Relaxed surfaces of TcIn31Te16S32 (P1)

Miller indices refer to the conventional cell with roughly a = 15.1 Å, b = 15.1 Å, c = 15.3 Å, alpha = 119.6°, beta = 119.6°, gamma = 90.0°. A slab's termination, or an adsorbate's site, needn't be the most stable one. Unless it was free, the lattice is the bulk crystal's, which may come from another functional.

A (01-1) slab (31 In, 32 S, 1 Tc and 16 Te atoms), relaxed in r2SCAN+rVV10 with the first 24 atoms held:
80
Lattice="15.0372 0 0 7.5096 13.2671 0 0 0 26.8744" pbc="T T F"
S 3.773 5.703 11.831
S 11.333 5.871 11.916
S 15.026 12.336 11.881
S 7.501 12.358 11.866
Te 7.53 3.639 12.776
Te 15.022 3.659 12.787
Te 11.459 9.937 12.805
Te 18.795 10.264 12.761
In 7.531 0.988 13.438
In 15.028 1.004 13.43
In 18.789 7.609 13.4
Tc 11.172 7.462 13.498
S 9.481 6.914 14.896
S 12.905 6.957 14.869
S 1.831 0.229 14.99
S 5.685 0.222 14.998
S 9.368 0.22 15.004
S 13.185 0.239 14.994
S 3.757 3.512 15.016
S 5.595 6.846 14.969
S 16.944 6.843 14.962
S 7.505 10.169 14.994
S 15.026 10.152 15.008
S 11.262 3.528 15.063
In 7.62 5.413 6.949
In 14.984 5.376 6.924
S 5.712 4.446 8.738
S 16.885 4.437 8.732
S 17.726 11.584 8.713
S 19.858 11.602 8.709
S 11.29 7.77 8.831
S 18.848 7.754 8.758
S 7.604 1.134 8.882
S 14.951 1.168 8.88
S 9.41 4.48 8.857
S 13.191 4.538 8.864
S 9.216 11.007 8.89
S 13.286 11 8.899
In 11.245 10.072 9.794
In 7.531 3.338 10.03
In 15.05 3.368 10.043
In 17.095 6.416 10.12
In 13.097 6.613 10.14
In 18.812 9.732 10.139
In 9.233 13.081 10.095
In 13.296 13.07 10.105
In 5.525 6.406 10.158
In 9.543 6.537 10.153
In 9.298 0.035 10.381
In 13.252 0.068 10.372
Te 3.757 1.256 11.227
Te 7.484 7.983 11.211
Te 15.174 8.047 11.161
Te 11.266 1.531 11.527
In 7.499 12.284 16.224
In 15.031 12.261 16.242
In 3.745 5.649 16.263
In 11.243 5.626 16.32
In 5.754 8.918 16.342
In 13.227 9.033 16.345
In 5.4 2.226 16.427
In 9.59 2.222 16.415
In 16.773 8.899 16.357
In 9.275 9.029 16.359
In 2.083 2.248 16.464
In 12.945 2.232 16.493
Te 18.775 10.545 17.15
Te 7.516 3.727 17.446
Te 11.255 10.558 17.404
Te 15.025 3.672 17.494
S 11.199 1.548 18.194
S 3.782 1.555 18.179
S 15.008 8.846 18.261
S 7.496 8.871 18.263
Te 7.489 11.248 18.828
Te 15.023 11.217 18.843
Te 3.732 6.069 18.889
Te 11.065 6.082 18.93
In 10.127 3.449 19.761
In 4.787 3.476 19.879

A (01-1) slab (31 In, 32 S, 1 Tc and 16 Te atoms), relaxed in r2SCAN+rVV10 with the first 24 atoms held:
80
Lattice="15.0372 0 0 7.5096 13.2671 0 0 0 26.8744" pbc="T T F"
S 3.773 5.703 11.831
S 11.333 5.871 11.916
S 15.026 12.336 11.881
S 7.501 12.358 11.866
Te 7.53 3.639 12.776
Te 15.022 3.659 12.787
Te 11.459 9.937 12.805
Te 18.795 10.264 12.761
In 7.531 0.988 13.438
In 15.028 1.004 13.43
In 18.789 7.609 13.4
Tc 11.172 7.462 13.498
S 9.481 6.914 14.896
S 12.905 6.957 14.869
S 1.831 0.229 14.99
S 5.685 0.222 14.998
S 9.368 0.22 15.004
S 13.185 0.239 14.994
S 3.757 3.512 15.016
S 5.595 6.846 14.969
S 16.944 6.843 14.962
S 7.505 10.169 14.994
S 15.026 10.152 15.008
S 11.262 3.528 15.063
In 14.983 5.369 6.922
In 7.621 5.416 6.951
S 5.713 4.447 8.737
S 16.886 4.437 8.731
S 17.727 11.585 8.712
S 19.86 11.601 8.71
S 11.294 7.773 8.827
S 18.848 7.755 8.758
S 7.607 1.136 8.881
S 14.953 1.168 8.88
S 9.411 4.484 8.858
S 13.191 4.537 8.867
S 9.222 11.004 8.895
S 13.292 11.005 8.891
In 11.256 10.074 9.792
In 7.533 3.339 10.03
In 15.053 3.366 10.044
In 17.096 6.416 10.119
In 13.097 6.615 10.139
In 18.815 9.732 10.139
In 9.235 13.079 10.097
In 13.299 13.072 10.103
In 5.526 6.406 10.159
In 9.547 6.542 10.151
In 9.299 0.035 10.382
In 13.253 0.069 10.371
Te 3.759 1.256 11.226
Te 7.484 7.985 11.208
Te 15.174 8.044 11.165
Te 11.268 1.53 11.528
In 7.496 12.284 16.223
In 15.034 12.263 16.241
In 3.747 5.65 16.258
In 11.242 5.622 16.328
In 5.758 8.918 16.343
In 13.224 9.031 16.344
In 5.418 2.236 16.409
In 9.596 2.22 16.433
In 16.769 8.902 16.354
In 9.277 9.026 16.36
In 2.084 2.248 16.462
In 12.941 2.232 16.496
Te 18.776 10.531 17.172
Te 7.514 3.75 17.409
Te 11.255 10.567 17.391
Te 15.028 3.668 17.495
S 11.211 1.545 18.199
S 3.801 1.556 18.171
S 15.004 8.842 18.258
S 7.5 8.872 18.264
Te 7.488 11.25 18.828
Te 15.022 11.213 18.841
Te 3.765 6.077 18.891
Te 11.05 6.088 18.93
In 4.806 3.482 19.818
In 10.177 3.43 19.855
